Relaxed surfaces of ReW5Si12 (P2/m)

Miller indices refer to the conventional cell with roughly a = 9.6 Å, b = 3.2 Å, c = 8.4 Å, beta = 112.4°. A slab's termination, or an adsorbate's site, needn't be the most stable one. Unless it was free, the lattice is the bulk crystal's, which may come from another functional.

A (31-1) slab (4 Re, 48 Si and 20 W atoms), relaxed in r2SCAN:
72
Lattice="9.0119 0 0 2.1645 11.7552 0 0 0 21.5718" pbc="T T F"
Si 2.285 1.338 7.308
Si 6.797 1.332 7.327
Si 4.438 2.586 7.313
Si 8.948 2.59 7.333
Si 4.494 5.299 7.348
Si 9.017 5.266 7.318
Si 2.183 6.536 7.327
Si 6.632 6.543 7.348
Si 6.705 9.15 7.322
Si 8.884 10.424 7.306
Si 2.248 9.141 7.385
Si 4.396 10.392 7.38
W 2.228 3.94 7.496
W 6.715 3.941 7.487
W 8.959 7.85 7.509
W 2.184 11.724 7.513
W 6.651 11.739 7.499
Re 4.434 7.863 7.633
Si 1.126 0.648 9.622
Si 5.618 0.65 9.616
Si 1.109 3.273 9.618
Si 5.608 3.27 9.62
Si 3.342 4.573 9.636
Si 7.846 4.575 9.62
Si 7.835 7.186 9.639
Si 10.073 8.49 9.647
Si 5.548 11.102 9.641
Si 10.054 11.097 9.621
W 3.354 1.948 9.66
W 7.869 1.957 9.653
W 1.095 5.893 9.664
W 5.592 5.875 9.691
Si 3.324 7.185 9.679
Si 5.571 8.492 9.679
Re 3.3 9.807 9.733
W 7.808 9.796 9.664
Re 2.171 11.742 11.839
Si 2.245 1.304 11.924
Si 6.748 1.302 11.893
Si 4.483 2.607 11.932
Si 8.995 2.609 11.892
W 2.212 3.901 11.908
W 6.726 3.919 11.881
Si 8.976 5.221 11.936
W 4.45 7.837 11.919
W 8.964 7.846 11.912
Si 2.18 9.146 11.95
Si 8.935 10.447 11.931
W 6.675 11.753 11.907
Si 4.472 5.219 11.952
Si 2.198 6.521 11.953
Si 6.711 6.523 11.951
Si 6.7 9.144 11.956
Si 4.429 10.452 11.951
Re 7.884 1.931 13.938
W 3.36 1.944 14.063
W 1.078 5.854 14.076
W 5.603 5.853 14.085
W 3.288 9.825 14.059
W 7.832 9.81 14.073
Si 1.059 0.652 14.186
Si 1.123 3.258 14.244
Si 5.687 3.251 14.224
Si 7.825 4.495 14.224
Si 3.37 7.204 14.239
Si 5.521 8.462 14.245
Si 10.087 11.157 14.192
Si 5.613 0.643 14.25
Si 3.302 4.527 14.254
Si 7.88 7.208 14.259
Si 10.034 8.456 14.264
Si 5.599 11.125 14.266

A (31-1) slab with H added as an adsorbate (1 H, 4 Re, 48 Si and 20 W atoms), relaxed in r2SCAN with the first 36 atoms held:
73
Lattice="9.0119 0 0 2.1645 11.7552 0 0 0 21.5718" pbc="T T F"
Si 2.285 1.338 6.058
Si 6.797 1.332 6.077
Si 4.438 2.586 6.063
Si 8.948 2.59 6.083
Si 4.494 5.299 6.098
Si 9.017 5.266 6.068
Si 2.183 6.536 6.077
Si 6.632 6.543 6.098
Si 2.248 9.141 6.135
Si 6.705 9.15 6.072
Si 4.396 10.392 6.13
Si 8.884 10.424 6.056
W 2.228 3.94 6.246
W 6.715 3.941 6.237
W 6.651 11.739 6.249
W 8.959 7.85 6.259
W 2.184 11.724 6.263
Re 4.434 7.863 6.383
Si 1.126 0.648 8.372
Si 5.618 0.65 8.366
W 3.354 1.948 8.41
W 7.869 1.957 8.403
Si 1.109 3.273 8.368
Si 5.608 3.27 8.37
Si 3.342 4.573 8.386
Si 7.846 4.575 8.37
W 1.095 5.893 8.414
W 5.592 5.875 8.441
Si 3.324 7.185 8.429
Si 7.835 7.186 8.389
Si 5.571 8.492 8.429
Si 10.073 8.49 8.397
W 7.808 9.796 8.414
Si 5.548 11.102 8.391
Si 10.054 11.097 8.371
Re 3.3 9.807 8.483
Re 9.007 0.007 10.61
Si 6.732 1.298 10.642
Si 9.007 2.624 10.642
W 6.736 3.904 10.648
Si 2.247 1.307 10.679
Si 4.481 2.609 10.686
W 2.219 3.908 10.651
Si 4.477 5.22 10.699
Si 8.979 5.225 10.689
Si 2.199 6.524 10.704
Si 6.71 6.522 10.699
W 4.449 7.839 10.667
W 8.964 7.847 10.66
Si 6.699 9.144 10.705
Si 2.18 9.15 10.696
Si 8.932 10.447 10.683
Si 4.426 10.455 10.697
W 6.668 11.751 10.652
Re 7.888 1.928 12.735
W 3.36 1.95 12.821
W 5.607 5.849 12.835
W 10.089 5.86 12.83
W 3.287 9.827 12.808
W 7.83 9.81 12.825
Si 1.071 0.645 12.936
Si 10.089 11.147 12.944
Si 5.61 0.642 12.99
Si 1.128 3.264 12.983
Si 5.67 3.266 12.972
Si 3.303 4.533 13.003
Si 7.821 4.515 12.976
Si 3.367 7.201 12.983
Si 7.876 7.208 13.004
Si 5.525 8.466 12.989
Si 10.036 8.462 13.009
Si 5.597 11.127 13.015
H 7.881 1.945 14.428

A (31-1) slab with H added as an adsorbate (1 H, 4 Re, 48 Si and 20 W atoms), relaxed in r2SCAN with the first 36 atoms held:
73
Lattice="9.0119 0 0 2.1645 11.7552 0 0 0 21.5718" pbc="T T F"
Si 2.285 1.338 6.058
Si 6.797 1.332 6.077
Si 4.438 2.586 6.063
Si 8.948 2.59 6.083
Si 4.494 5.299 6.098
Si 9.017 5.266 6.068
Si 2.183 6.536 6.077
Si 6.632 6.543 6.098
Si 2.248 9.141 6.135
Si 6.705 9.15 6.072
Si 4.396 10.392 6.13
Si 8.884 10.424 6.056
W 2.228 3.94 6.246
W 6.715 3.941 6.237
W 6.651 11.739 6.249
W 8.959 7.85 6.259
W 2.184 11.724 6.263
Re 4.434 7.863 6.383
Si 1.126 0.648 8.372
Si 5.618 0.65 8.366
W 3.354 1.948 8.41
W 7.869 1.957 8.403
Si 1.109 3.273 8.368
Si 5.608 3.27 8.37
Si 3.342 4.573 8.386
Si 7.846 4.575 8.37
W 1.095 5.893 8.414
W 5.592 5.875 8.441
Si 3.324 7.185 8.429
Si 7.835 7.186 8.389
Si 5.571 8.492 8.429
Si 10.073 8.49 8.397
W 7.808 9.796 8.414
Si 5.548 11.102 8.391
Si 10.054 11.097 8.371
Re 3.3 9.807 8.483
Si 6.749 1.302 10.64
Si 8.995 2.611 10.64
W 6.726 3.919 10.63
Re 2.178 11.735 10.603
W 4.517 0.002 10.651
Si 2.247 1.304 10.676
Si 4.483 2.608 10.683
W 2.213 3.901 10.656
Si 4.473 5.221 10.697
Si 8.976 5.223 10.685
Si 2.198 6.521 10.703
Si 6.709 6.525 10.698
W 4.444 7.848 10.681
W 8.959 7.843 10.656
Si 2.176 9.141 10.707
Si 6.702 9.145 10.708
Si 8.935 10.448 10.682
Si 4.437 10.455 10.707
Re 7.883 1.933 12.686
W 3.361 1.941 12.816
W 1.083 5.85 12.827
W 5.603 5.857 12.83
W 7.838 9.808 12.826
Si 1.051 0.662 12.94
W 3.287 9.832 12.88
Si 10.086 11.169 12.945
Si 5.613 0.643 13
Si 1.12 3.255 12.989
Si 5.684 3.25 12.971
Si 3.31 4.53 12.996
Si 7.827 4.496 12.974
Si 3.383 7.191 13.001
Si 7.886 7.21 13.014
Si 5.525 8.446 13.003
Si 10.042 8.448 12.99
Si 5.606 11.111 12.991
H 3.298 9.801 14.626

A (31-1) slab with Cl added as an adsorbate (1 Cl, 4 Re, 48 Si and 20 W atoms), relaxed in r2SCAN with the first 36 atoms held:
73
Lattice="9.0119 0 0 2.1645 11.7552 0 0 0 21.5718" pbc="T T F"
Si 2.285 1.338 6.058
Si 6.797 1.332 6.077
Si 4.438 2.586 6.063
Si 8.948 2.59 6.083
Si 4.494 5.299 6.098
Si 9.017 5.266 6.068
Si 2.183 6.536 6.077
Si 6.632 6.543 6.098
Si 2.248 9.141 6.135
Si 6.705 9.15 6.072
Si 4.396 10.392 6.13
Si 8.884 10.424 6.056
W 2.228 3.94 6.246
W 6.715 3.941 6.237
W 6.651 11.739 6.249
W 8.959 7.85 6.259
W 2.184 11.724 6.263
Re 4.434 7.863 6.383
Si 1.126 0.648 8.372
Si 5.618 0.65 8.366
W 3.354 1.948 8.41
W 7.869 1.957 8.403
Si 1.109 3.273 8.368
Si 5.608 3.27 8.37
Si 3.342 4.573 8.386
Si 7.846 4.575 8.37
W 1.095 5.893 8.414
W 5.592 5.875 8.441
Si 3.324 7.185 8.429
Si 7.835 7.186 8.389
Si 5.571 8.492 8.429
Si 10.073 8.49 8.397
W 7.808 9.796 8.414
Si 5.548 11.102 8.391
Si 10.054 11.097 8.371
Re 3.3 9.807 8.483
Si 6.752 1.3 10.635
Si 8.998 2.607 10.634
W 6.72 3.935 10.646
Re 2.172 11.745 10.588
W 4.511 0.001 10.654
Si 2.249 1.306 10.678
Si 4.485 2.607 10.671
W 2.215 3.903 10.659
Si 4.48 5.224 10.727
Si 8.978 5.22 10.676
Si 2.192 6.525 10.698
Si 6.701 6.52 10.728
W 4.455 7.821 10.689
W 8.961 7.847 10.663
Si 2.178 9.15 10.688
Si 6.698 9.15 10.696
Si 8.934 10.449 10.682
Si 4.426 10.456 10.689
Re 7.896 1.927 12.68
W 3.38 1.958 12.812
W 10.08 5.856 12.822
W 3.277 9.837 12.792
W 7.816 9.808 12.819
Si 1.071 0.648 12.95
Si 5.722 3.191 12.944
Si 7.857 4.446 12.947
Si 5.631 0.63 12.993
Si 1.123 3.236 12.997
Si 3.263 4.531 12.955
W 5.595 5.859 13.042
Si 7.903 7.236 12.959
Si 3.329 7.258 12.977
Si 5.489 8.528 12.979
Si 10.037 8.482 13.021
Si 5.575 11.139 13.012
Si 10.083 11.161 12.957
Cl 5.614 5.827 15.388

A (31-1) slab with Cl added as an adsorbate (1 Cl, 4 Re, 48 Si and 20 W atoms), relaxed in r2SCAN with the first 36 atoms held:
73
Lattice="9.0119 0 0 2.1645 11.7552 0 0 0 21.5718" pbc="T T F"
Si 2.285 1.338 6.058
Si 6.797 1.332 6.077
Si 4.438 2.586 6.063
Si 8.948 2.59 6.083
Si 4.494 5.299 6.098
Si 9.017 5.266 6.068
Si 2.183 6.536 6.077
Si 6.632 6.543 6.098
Si 2.248 9.141 6.135
Si 6.705 9.15 6.072
Si 4.396 10.392 6.13
Si 8.884 10.424 6.056
W 2.228 3.94 6.246
W 6.715 3.941 6.237
W 6.651 11.739 6.249
W 8.959 7.85 6.259
W 2.184 11.724 6.263
Re 4.434 7.863 6.383
Si 1.126 0.648 8.372
Si 5.618 0.65 8.366
W 3.354 1.948 8.41
W 7.869 1.957 8.403
Si 1.109 3.273 8.368
Si 5.608 3.27 8.37
Si 3.342 4.573 8.386
Si 7.846 4.575 8.37
W 1.095 5.893 8.414
W 5.592 5.875 8.441
Si 3.324 7.185 8.429
Si 7.835 7.186 8.389
Si 5.571 8.492 8.429
Si 10.073 8.49 8.397
W 7.808 9.796 8.414
Si 5.548 11.102 8.391
Si 10.054 11.097 8.371
Re 3.3 9.807 8.483
Re 9.007 0.007 10.608
W 6.736 3.902 10.645
Si 2.246 1.308 10.674
Si 6.743 1.303 10.653
Si 4.481 2.609 10.683
Si 8.996 2.616 10.654
W 2.215 3.905 10.656
Si 4.474 5.22 10.696
Si 8.978 5.225 10.686
Si 2.198 6.524 10.703
Si 6.708 6.522 10.697
W 4.449 7.839 10.665
W 8.963 7.847 10.662
Si 2.18 9.148 10.694
Si 6.699 9.144 10.703
Si 8.932 10.447 10.68
Si 4.429 10.454 10.695
W 6.671 11.754 10.657
W 3.357 1.949 12.819
Re 7.888 1.926 12.752
W 5.602 5.852 12.833
W 10.087 5.864 12.83
W 3.289 9.828 12.806
W 7.83 9.808 12.825
Si 1.081 0.635 12.917
Si 10.093 11.124 12.925
Si 5.596 0.638 12.984
Si 1.137 3.27 12.977
Si 5.657 3.277 12.953
Si 3.304 4.539 13
Si 7.813 4.541 12.956
Si 3.363 7.201 12.98
Si 7.871 7.205 13.002
Si 5.527 8.466 12.985
Si 10.038 8.467 13.006
Si 5.593 11.121 13.011
Cl 7.899 1.915 15.228

A (31-1) slab (4 Re, 48 Si and 20 W atoms), relaxed in HSE06+D4 with the first 36 atoms held:
72
Lattice="9.0119 0 0 2.1645 11.7552 0 0 0 21.5718" pbc="T T F"
Si 2.285 1.338 6.058
Si 6.797 1.332 6.077
Si 4.438 2.586 6.063
Si 8.948 2.59 6.083
Si 4.494 5.299 6.098
Si 9.017 5.266 6.068
Si 2.183 6.536 6.077
Si 6.632 6.543 6.098
Si 2.248 9.141 6.135
Si 6.705 9.15 6.072
Si 4.396 10.392 6.13
Si 8.884 10.424 6.056
W 2.228 3.94 6.246
W 6.715 3.941 6.237
W 6.651 11.739 6.249
W 8.959 7.85 6.259
W 2.184 11.724 6.263
Re 4.434 7.863 6.383
Si 1.126 0.648 8.372
Si 5.618 0.65 8.366
W 3.354 1.948 8.41
W 7.869 1.957 8.403
Si 1.109 3.273 8.368
Si 5.608 3.27 8.37
Si 3.342 4.573 8.386
Si 7.846 4.575 8.37
W 1.095 5.893 8.414
W 5.592 5.875 8.441
Si 3.324 7.185 8.429
Si 7.835 7.186 8.389
Si 5.571 8.492 8.429
Si 10.073 8.49 8.397
W 7.808 9.796 8.414
Si 5.548 11.102 8.391
Si 10.054 11.097 8.371
Re 3.3 9.807 8.483
W 4.512 0.001 10.632
Si 2.248 1.308 10.641
Si 6.749 1.305 10.616
Si 4.481 2.609 10.648
Si 8.993 2.612 10.616
W 2.21 3.901 10.633
W 6.725 3.922 10.604
W 4.446 7.841 10.642
W 8.962 7.849 10.637
Si 8.932 10.445 10.649
Re 2.173 11.742 10.565
Si 4.474 5.219 10.67
Si 8.978 5.224 10.653
Si 2.192 6.521 10.675
Si 6.708 6.523 10.67
Si 2.178 9.147 10.664
Si 6.701 9.148 10.674
Si 4.429 10.454 10.667
Re 7.885 1.931 12.646
W 3.361 1.947 12.766
W 5.599 5.86 12.787
W 10.088 5.853 12.784
W 3.286 9.826 12.759
W 7.828 9.814 12.779
Si 5.622 0.649 12.942
Si 1.065 0.654 12.878
Si 1.114 3.255 12.936
Si 5.679 3.252 12.916
Si 3.312 4.532 12.948
Si 7.831 4.501 12.916
Si 3.36 7.198 12.933
Si 5.529 8.468 12.937
Si 10.08 11.155 12.884
Si 7.869 7.206 12.952
Si 10.039 8.463 12.956
Si 5.587 11.125 12.959

A (31-1) slab with H added as an adsorbate (1 H, 4 Re, 48 Si and 20 W atoms), relaxed in HSE06+D4 with the first 36 atoms held:
73
Lattice="9.0119 0 0 2.1645 11.7552 0 0 0 21.5718" pbc="T T F"
Si 2.285 1.338 6.058
Si 6.797 1.332 6.077
Si 4.438 2.586 6.063
Si 8.948 2.59 6.083
Si 4.494 5.299 6.098
Si 9.017 5.266 6.068
Si 2.183 6.536 6.077
Si 6.632 6.543 6.098
Si 2.248 9.141 6.135
Si 6.705 9.15 6.072
Si 4.396 10.392 6.13
Si 8.884 10.424 6.056
W 2.228 3.94 6.246
W 6.715 3.941 6.237
W 6.651 11.739 6.249
W 8.959 7.85 6.259
W 2.184 11.724 6.263
Re 4.434 7.863 6.383
Si 1.126 0.648 8.372
Si 5.618 0.65 8.366
W 3.354 1.948 8.41
W 7.869 1.957 8.403
Si 1.109 3.273 8.368
Si 5.608 3.27 8.37
Si 3.342 4.573 8.386
Si 7.846 4.575 8.37
W 1.095 5.893 8.414
W 5.592 5.875 8.441
Si 3.324 7.185 8.429
Si 7.835 7.186 8.389
Si 5.571 8.492 8.429
Si 10.073 8.49 8.397
W 7.808 9.796 8.414
Si 5.548 11.102 8.391
Si 10.054 11.097 8.371
Re 3.3 9.807 8.483
Re 9.01 0 10.576
Si 2.248 1.309 10.644
Si 6.725 1.3 10.609
Si 9.01 2.63 10.61
W 2.218 3.907 10.621
W 6.734 3.908 10.615
W 4.448 7.841 10.64
W 8.964 7.851 10.632
W 6.668 11.752 10.622
Si 4.478 2.61 10.651
Si 4.476 5.221 10.668
Si 8.979 5.228 10.658
Si 2.196 6.522 10.673
Si 6.709 6.523 10.666
Si 2.18 9.149 10.663
Si 6.702 9.146 10.674
Si 8.931 10.447 10.651
Si 4.427 10.455 10.665
Re 7.891 1.923 12.672
W 3.359 1.949 12.772
W 5.604 5.855 12.788
W 10.088 5.858 12.786
W 3.287 9.827 12.761
W 7.83 9.814 12.78
Si 1.072 0.647 12.876
Si 5.617 0.648 12.927
Si 1.12 3.259 12.92
Si 5.672 3.264 12.907
Si 3.309 4.533 12.94
Si 7.822 4.515 12.914
Si 3.358 7.197 12.921
Si 7.87 7.204 12.939
Si 5.532 8.471 12.925
Si 10.038 8.466 12.944
Si 10.087 11.145 12.887
Si 5.593 11.129 12.951
H 7.887 1.937 14.361

A (31-1) slab with Cl added as an adsorbate (1 Cl, 4 Re, 48 Si and 20 W atoms), relaxed in HSE06+D4 with the first 36 atoms held:
73
Lattice="9.0119 0 0 2.1645 11.7552 0 0 0 21.5718" pbc="T T F"
Si 2.285 1.338 6.058
Si 6.797 1.332 6.077
Si 4.438 2.586 6.063
Si 8.948 2.59 6.083
Si 4.494 5.299 6.098
Si 9.017 5.266 6.068
Si 2.183 6.536 6.077
Si 6.632 6.543 6.098
Si 2.248 9.141 6.135
Si 6.705 9.15 6.072
Si 4.396 10.392 6.13
Si 8.884 10.424 6.056
W 2.228 3.94 6.246
W 6.715 3.941 6.237
W 6.651 11.739 6.249
W 8.959 7.85 6.259
W 2.184 11.724 6.263
Re 4.434 7.863 6.383
Si 1.126 0.648 8.372
Si 5.618 0.65 8.366
W 3.354 1.948 8.41
W 7.869 1.957 8.403
Si 1.109 3.273 8.368
Si 5.608 3.27 8.37
Si 3.342 4.573 8.386
Si 7.846 4.575 8.37
W 1.095 5.893 8.414
W 5.592 5.875 8.441
Si 3.324 7.185 8.429
Si 7.835 7.186 8.389
Si 5.571 8.492 8.429
Si 10.073 8.49 8.397
W 7.808 9.796 8.414
Si 5.548 11.102 8.391
Si 10.054 11.097 8.371
Re 3.3 9.807 8.483
W 4.511 0.002 10.627
Si 2.253 1.309 10.644
Si 6.753 1.301 10.605
Si 4.484 2.608 10.636
Si 8.998 2.608 10.603
W 2.213 3.903 10.63
W 6.717 3.938 10.617
Si 8.979 5.222 10.643
W 8.96 7.85 10.635
Si 8.931 10.447 10.648
Re 2.173 11.742 10.561
Si 4.48 5.226 10.687
Si 2.188 6.525 10.667
Si 6.7 6.521 10.687
W 4.452 7.825 10.66
Si 2.176 9.151 10.654
Si 6.697 9.153 10.663
Si 4.426 10.457 10.655
Re 7.901 1.921 12.631
W 3.274 9.843 12.742
W 3.385 1.964 12.766
W 10.076 5.857 12.778
W 7.81 9.808 12.772
Si 5.635 0.632 12.929
Si 1.073 0.651 12.883
Si 1.121 3.235 12.934
Si 5.735 3.189 12.888
Si 7.852 4.433 12.893
Si 3.261 4.537 12.886
Si 7.896 7.24 12.89
Si 3.333 7.262 12.925
Si 5.48 8.524 12.926
Si 5.576 11.141 12.95
Si 10.081 11.158 12.892
W 5.588 5.87 12.987
Si 10.036 8.485 12.959
Cl 5.624 5.802 15.311
